Relaxed crystal structures

CsCrF6 (R-3m), relaxed in r2SCAN+U:
{"group": "R-3m", "cell": {"a": 7.862, "c": 7.847}, "sites": [["Cs", "3a", 0, 0, 0], ["Cr", "3b", 0, 0, 0.5], ["F", "18h", 0.1063, 0.8937, 0.6297]]}

CrTiF6 (P-1), relaxed in r2SCAN+U:
{"group": "P-1", "cell": {"a": 4.994, "b": 5.047, "c": 5.371, "alpha": 90.02, "beta": 117.59, "gamma": 119.22}, "sites": [["Cr", "1a", 0, 0, 0], ["Ti", "1g", 0, 0.5, 0.5], ["F", "2i", 0.1141, 0.8728, 0.7459], ["F", "2i", 0.1248, 0.752, 0.2409], ["F", "2i", 0.4903, 0.3569, 0.2376]]}

CsCrVF6 (Imma), relaxed in r2SCAN+U:
{"group": "Imma", "cell": {"a": 7.373, "b": 7.422, "c": 10.388}, "sites": [["Cs", "4e", 0, 0.25, 0.6235], ["V", "4a", 0, 0, 0], ["Cr", "4c", 0.25, 0.25, 0.25], ["F", "4e", 0, 0.25, 0.9166], ["F", "4e", 0, 0.25, 0.3069], ["F", "16j", 0.2072, 0.0651, 0.1253]]}

RbCrF3 (P3121), relaxed in r2SCAN+U:
{"group": "P3_121", "cell": {"a": 5.985, "c": 7.354}, "sites": [["Rb", "3b", 0.6562, 0, "5/6"], ["Cr", "3a", 0.6834, 0, "1/3"], ["F", "3b", 0.1476, 0, "5/6"], ["F", "6c", 0.8598, 0.3798, 0.5058]]}

CsCrF3 (P3121), relaxed in r2SCAN+U:
{"group": "P3_121", "cell": {"a": 6.154, "c": 7.571}, "sites": [["Cs", "3b", 0.6551, 0, "5/6"], ["Cr", "3a", 0.6893, 0, "1/3"], ["F", "3b", 0.1468, 0, "5/6"], ["F", "6c", 0.8614, 0.392, 0.5143]]}

CrVF5 (C2/c), relaxed in r2SCAN+U:
{"group": "C2/c", "cell": {"a": 7.277, "b": 7.595, "c": 7.183, "beta": 119.16}, "sites": [["Cr", "4a", 0, 0, 0], ["V", "4b", 0, 0.5, 0], ["F", "4e", 0, 0.0745, 0.25], ["F", "8f", 0.3039, -0.0229, 0.1545], ["F", "8f", 0.0215, 0.2404, -0.0477]]}

CrRuF6 (R-3), relaxed in r2SCAN+U:
{"group": "R-3", "cell": {"a": 4.944, "c": 13.522}, "sites": [["Cr", "3a", 0, 0, 0], ["Ru", "3b", 0, 0, 0.5], ["F", "18f", 0.3084, 0.3268, 0.0811]]}

RbCrF3 (C2/c), relaxed in r2SCAN+U:
{"group": "C2/c", "cell": {"a": 10.557, "b": 5.905, "c": 10.575, "beta": 112.13}, "sites": [["Rb", "8f", 0.3749, 0.2617, 0.3746], ["Cr", "4c", 0.25, 0.25, 0], ["Cr", "4e", 0, 0.2697, 0.25], ["F", "8f", 0.3817, 0.5344, 0.131], ["F", "8f", 0.3783, 0.0122, 0.131], ["F", "8f", 0.1374, 0.2597, 0.1117]]}
